Relaxed structures: Pbcn FeAl3Si2(001) on I4/mcm TlInSe2(211)

4 cells of FeAl3Si2(001) on 2 of TlInSe2(211), with [100] along [11-3]; the film is strained by −0.9% and −2.3% in the plane and +0.9% along its normal. The learned potential PET-MAD placed the film on the substrate, for up to three pairs of terminations. DFT then relaxed up to 6 Å on each side of the interface, with the rest of the substrate held and the rest of the film rigid, and the same atoms of each slab alone.

The interface (72 Al, 24 Fe, 28 In, 56 Se, 48 Si and 28 Tl atoms), relaxed in r2SCAN+rVV10:
256
Lattice="5.3095 10.5094 0 -8.0096 10.5094 0 0 0 50.4" pbc="T T F"
Tl -1.593 9.832 7.358
Tl -2.943 20.341 7.358
Se -5.129 14.759 7.599
Se 1.531 14.759 7.599
Se -0.194 7.074 7.904
Se -1.545 17.583 7.904
Se -5.212 10.318 8.024
Se 1.447 10.318 8.024
In -1.359 4.916 8.153
In -2.708 15.426 8.153
Se -0.392 2.559 8.671
Se -1.742 13.068 8.671
Tl -3.932 7.492 8.787
Tl 2.728 7.492 8.787
In -4.32 12.62 8.825
In 2.34 12.62 8.825
Tl 1.444 4.854 10.484
In -6.057 10.204 10.508
In 0.603 10.204 10.508
Tl 0.094 15.363 10.484
Se -1.97 9.804 10.72
Se 4.69 9.804 10.72
Se -2.015 5.405 11.18
Se -3.366 15.914 11.18
Se -5.139 12.489 11.34
Se 1.52 12.489 11.34
Se -5.221 8.089 11.808
Se 1.438 8.089 11.808
Tl -0.465 2.449 12.042
In -1.14 7.704 12.042
Tl -1.815 12.959 12.042
In -2.49 18.213 12.042
In -2.91 5.234 13.639
Tl -3.585 10.488 13.639
Tl 3.075 10.488 13.639
In -4.26 15.743 13.639
Se 1.167 4.856 13.883
Se -0.183 15.366 13.883
Se -6.915 10.962 14.371
Se -0.255 10.962 14.371
Se -2.025 7.545 14.505
Se -3.375 18.054 14.505
Se -2.097 3.141 14.993
Se -3.447 13.65 14.993
Tl -5.355 8.018 15.237
Tl 1.305 8.018 15.237
In -6.03 13.273 15.237
In 0.63 13.273 15.237
Tl -0.465 5.548 16.834
In -7.8 10.802 16.834
In -1.14 10.802 16.834
Tl -1.815 16.057 16.834
Se -3.723 10.425 17.078
Se 2.937 10.425 17.078
Se -3.795 6.021 17.566
Se 2.865 6.021 17.566
Se 1.095 2.604 17.699
Se -0.255 13.114 17.699
Se -0.327 8.709 18.187
Se -1.677 19.219 18.187
Tl -2.235 3.077 18.431
In -2.91 8.332 18.431
In 3.749 8.332 18.431
Tl -3.585 13.587 18.431
In 1.98 5.862 20.029
Tl -5.355 11.116 20.029
Tl 1.305 11.116 20.029
In 0.63 16.371 20.029
Se -0.603 5.484 20.273
Se -1.953 15.994 20.273
Se -0.675 1.08 20.761
Se -2.025 11.59 20.761
Se -3.795 8.173 20.894
Se 2.865 8.173 20.894
Se -5.217 14.278 21.382
Se 1.443 14.278 21.382
In 0.21 3.391 21.626
Tl -0.465 8.646 21.626
In -1.14 13.901 21.626
Tl -1.815 19.156 21.626
Tl -3.654 16.566 23.149
Tl -2.222 6.206 23.185
In -2.968 11.43 23.19
In 3.798 11.422 23.224
Se 1.208 11.035 23.412
Se -5.512 11.027 23.601
Se -0.221 17.192 23.866
Se 0.972 6.56 24.003
Se -0.677 3.229 24.1
Se -2.044 13.73 24.081
Se 4.579 9.311 24.516
Se -2.074 9.356 24.504
In 2.002 8.863 24.679
Tl 1.28 14.277 24.689
In -4.627 8.928 24.925
Tl -5.519 14.025 24.995
Tl -0.3 11.739 26.22
In -1.244 16.942 26.245
In 0.077 6.607 26.519
Se -3.835 16.541 26.519
Tl 0.446 1.047 27.048
Se 1.145 8.872 27.153
Se -2.427 6.816 27.291
Se -5.714 8.66 27.352
In -2.267 4 27.527
Se -0.481 14.841 27.585
Se 0.756 4.416 27.747
Tl 4.111 8.683 27.85
Tl -2.25 9.92 27.893
Se -4.443 12.274 28.228
In -3.035 15.008 28.486
Se 2.028 11.798 28.697
Al -2.46 7.057 29.865
Al -5.587 7.568 29.949
Al -0.261 4.868 30.015
Al -5.444 15.048 30.032
Al 2.221 9.895 30.123
Al 0.033 12.374 30.052
Al -2.876 12.614 30.135
Si -0.544 14.836 30.25
Al -2.462 20.338 30.167
Si -2.757 4.11 30.385
Si 1.958 6.979 30.403
Si -5.679 11.867 30.416
Si -2.713 17.274 30.387
Si -0.572 1.733 30.451
Si -0.193 9.245 30.466
Si -3.366 9.543 30.474
Fe 2.469 12.348 31.145
Fe -2.867 14.945 31.062
Fe -4.224 5.743 31.171
Fe -0.229 7.073 31.215
Fe 3.743 8.338 31.17
Fe -1.582 10.954 31.247
Fe 1.09 3.08 31.265
Fe -5.572 9.733 31.252
Si -1.987 5.778 32.027
Si 3.764 10.529 32.019
Si -4.631 13.614 31.963
Si 1.119 5.285 32.104
Si -4.222 7.88 32.05
Si 0.689 11.006 32.072
Si -1.494 13.189 32.14
Si -1.964 18.85 32.1
Al 0.911 13.924 32.182
Al -1.111 16.413 32.162
Al -4.412 16.554 32.157
Al -1.133 3.376 32.252
Al 1.517 8.562 32.328
Al -1.794 8.65 32.269
Al -3.826 11.235 32.267
Al -7.141 11.283 32.402
Al 1.212 3.075 33.547
Al -4.138 5.652 33.512
Al -0.162 6.991 33.545
Al 3.867 8.277 33.517
Al -1.497 10.929 33.548
Al 2.524 12.273 33.516
Al -2.815 14.909 33.493
Al -5.425 9.621 33.55
Al 1.455 5.322 34.817
Al -1.824 5.451 34.8
Al -3.875 7.915 34.809
Al 4.093 10.556 34.794
Al 0.85 10.726 34.797
Al -1.24 13.201 34.805
Al -4.461 13.345 34.795
Al -1.83 18.594 34.804
Si -0.986 3.049 34.985
Si 1.669 8.303 34.985
Si -1.443 8.726 34.998
Si -3.663 10.931 34.985
Si -6.775 11.353 34.998
Si 1.212 13.981 34.998
Si -1.008 16.185 34.985
Si -4.12 16.608 34.998
Fe 1.264 3.025 35.889
Fe -4.068 5.652 35.889
Fe -0.076 6.966 35.891
Fe 3.918 8.279 35.889
Fe -5.409 9.594 35.891
Fe -1.414 10.907 35.889
Fe 2.578 12.221 35.891
Fe -2.754 14.848 35.891
Si -0.105 4.785 36.786
Si -2.326 6.988 36.798
Si -5.437 7.413 36.786
Si 2.55 10.04 36.786
Si 0.329 12.243 36.798
Si -2.782 12.667 36.786
Si -5.003 14.87 36.798
Si -2.349 20.125 36.798
Al -0.482 1.501 36.976
Al -2.523 4.002 36.969
Al 2.172 6.756 36.976
Al 0.132 9.257 36.969
Al -3.16 9.383 36.976
Al -5.2 11.884 36.969
Al -0.505 14.638 36.976
Al -2.545 17.139 36.969
Al 1.208 3.073 38.244
Al -4.124 5.7 38.244
Al -0.15 6.977 38.247
Al 3.863 8.328 38.244
Al -5.482 9.605 38.247
Al -1.469 10.955 38.244
Al 2.504 12.232 38.247
Al -2.828 14.86 38.247
Al -0.482 4.7 39.516
Al -2.469 7.301 39.508
Al 2.173 9.955 39.516
Al -3.159 12.582 39.516
Al 0.185 12.556 39.508
Al -5.147 15.183 39.508
Al -0.505 17.837 39.516
Al -2.492 20.438 39.508
Si -0.651 1.83 39.718
Si -2.92 3.938 39.732
Si 2.003 7.085 39.718
Si -0.265 9.192 39.732
Si -3.329 9.712 39.718
Si -5.597 11.82 39.732
Si -0.674 14.967 39.718
Si -2.943 17.074 39.732
Fe 1.084 3.136 40.586
Fe -4.248 5.763 40.586
Fe -0.282 7.022 40.59
Fe 3.739 8.391 40.586
Fe -5.614 9.649 40.59
Fe -1.593 11.018 40.586
Fe 2.373 12.277 40.59
Fe -2.959 14.904 40.59
Si 1.172 5.364 41.353
Si -2.042 5.632 41.4
Si -4.161 7.991 41.353
Si 3.826 10.619 41.353
Si 0.612 10.886 41.4
Si -1.506 13.246 41.353
Si -4.72 13.514 41.4
Si -2.065 18.769 41.4
Al -1.207 3.211 41.802
Al 1.448 8.465 41.802
Al -1.724 8.778 41.802
Al -3.885 11.093 41.802
Al -7.057 11.406 41.802
Al 0.93 14.033 41.802
Al -1.23 16.347 41.802
Al -4.402 16.661 41.802
Al 1.326 3.499 43.067
Al -4.006 6.126 43.067
Al -0.365 6.564 43.069
Al 3.981 8.754 43.067
Al -5.697 9.191 43.069
Al -1.351 11.381 43.067
Al 2.289 11.819 43.069
Al -3.043 14.446 43.069

The strained slab of Pbcn FeAl3Si2(001) alone (72 Al, 24 Fe and 48 Si atoms), relaxed in r2SCAN+rVV10:
144
Lattice="5.3095 10.5094 0 -8.0096 10.5094 0 0 0 26.88" pbc="T T F"
Al -0.369 4.832 6.96
Al -2.526 7.128 6.951
Al 2.286 10.087 6.96
Al 0.128 12.382 6.951
Al -3.047 12.714 6.96
Al -5.204 15.01 6.951
Al -0.392 17.969 6.96
Al -2.549 20.264 6.951
Si -0.678 1.689 7.247
Si 1.977 6.944 7.247
Si -3.356 9.572 7.247
Si -0.701 14.826 7.247
Si -2.826 4.024 7.255
Si -0.171 9.279 7.255
Si -5.503 11.906 7.255
Si -2.849 17.161 7.255
Fe 1.07 3.069 8.046
Fe -4.262 5.697 8.046
Fe -0.238 7.067 8.046
Fe 3.724 8.324 8.046
Fe -5.57 9.694 8.046
Fe -1.608 10.951 8.046
Fe 2.417 12.322 8.046
Fe -2.915 14.949 8.046
Si 1.117 5.261 8.923
Si -1.986 5.721 8.935
Si -4.215 7.889 8.923
Si 3.772 10.516 8.923
Si 0.668 10.975 8.935
Si -1.56 13.143 8.923
Si -4.664 13.603 8.935
Si -2.009 18.857 8.935
Al -1.143 3.311 9.104
Al 1.511 8.566 9.104
Al -1.776 8.667 9.097
Al -3.821 11.193 9.104
Al -7.108 11.295 9.097
Al 0.879 13.922 9.097
Al -1.166 16.448 9.104
Al -4.453 16.549 9.097
Al 1.178 3.041 10.376
Al -4.154 5.668 10.375
Al -0.151 7 10.375
Al 3.833 8.295 10.375
Al -5.483 9.628 10.375
Al -1.499 10.923 10.375
Al 2.504 12.255 10.375
Al -2.828 14.882 10.375
Al 1.431 5.298 11.642
Al -1.831 5.462 11.638
Al -3.901 7.926 11.642
Al 4.086 10.553 11.642
Al 0.823 10.716 11.638
Al -1.246 13.18 11.642
Al -4.509 13.344 11.638
Al -1.854 18.598 11.638
Si -1.002 3.042 11.828
Si 1.653 8.297 11.828
Si -1.459 8.72 11.84
Si -3.679 10.924 11.828
Si -6.791 11.347 11.84
Si 1.196 13.974 11.84
Si -1.024 16.179 11.828
Si -4.136 16.602 11.84
Fe 1.248 3.018 12.732
Fe -4.085 5.646 12.732
Fe -0.092 6.96 12.734
Fe 3.902 8.273 12.732
Fe -5.425 9.587 12.734
Fe -1.43 10.9 12.732
Fe 2.562 12.215 12.734
Fe -2.77 14.842 12.734
Si -0.121 4.779 13.629
Si -2.342 6.982 13.641
Si -5.453 7.406 13.629
Si 2.534 10.034 13.629
Si 0.313 12.237 13.641
Si -2.798 12.661 13.629
Si -5.019 14.864 13.641
Si -2.365 20.119 13.641
Al -0.498 1.495 13.819
Al -2.539 3.996 13.812
Al 2.156 6.749 13.819
Al 0.116 9.251 13.812
Al -3.176 9.377 13.819
Al -5.216 11.878 13.812
Al -0.521 14.631 13.819
Al -2.562 17.133 13.812
Al 1.192 3.066 15.087
Al -4.14 5.694 15.087
Al -0.166 6.971 15.09
Al 3.847 8.321 15.087
Al -5.498 9.599 15.09
Al -1.485 10.949 15.087
Al 2.488 12.226 15.09
Al -2.844 14.853 15.09
Al -0.498 4.693 16.359
Al -2.486 7.295 16.351
Al 2.157 9.948 16.359
Al 0.169 12.55 16.351
Al -3.175 12.576 16.359
Al -5.163 15.177 16.351
Al -0.521 17.83 16.359
Al -2.508 20.432 16.351
Si -0.668 1.824 16.561
Si -2.936 3.931 16.575
Si 1.987 7.079 16.561
Si -0.281 9.186 16.575
Si -3.345 9.706 16.561
Si -5.613 11.813 16.575
Si -0.69 14.961 16.561
Si -2.959 17.068 16.575
Fe 1.068 3.13 17.428
Fe -4.264 5.757 17.428
Fe -0.298 7.016 17.433
Fe 3.723 8.384 17.428
Fe -5.63 9.643 17.433
Fe -1.61 11.011 17.428
Fe 2.357 12.271 17.433
Fe -2.976 14.898 17.433
Si 1.155 5.358 18.196
Si -2.058 5.625 18.243
Si -4.177 7.985 18.196
Si 3.81 10.612 18.196
Si 0.596 10.88 18.243
Si -1.522 13.24 18.196
Si -4.736 13.508 18.243
Si -2.081 18.762 18.243
Al -1.223 3.204 18.645
Al 1.432 8.459 18.645
Al -1.741 8.772 18.645
Al -3.901 11.086 18.645
Al -7.073 11.4 18.645
Al 0.914 14.027 18.645
Al -1.246 16.341 18.645
Al -4.418 16.654 18.645
Al 1.31 3.493 19.91
Al -4.022 6.12 19.91
Al -0.381 6.558 19.912
Al 3.965 8.747 19.91
Al -5.713 9.185 19.912
Al -1.368 11.375 19.91
Al 2.273 11.813 19.912
Al -3.059 14.44 19.912
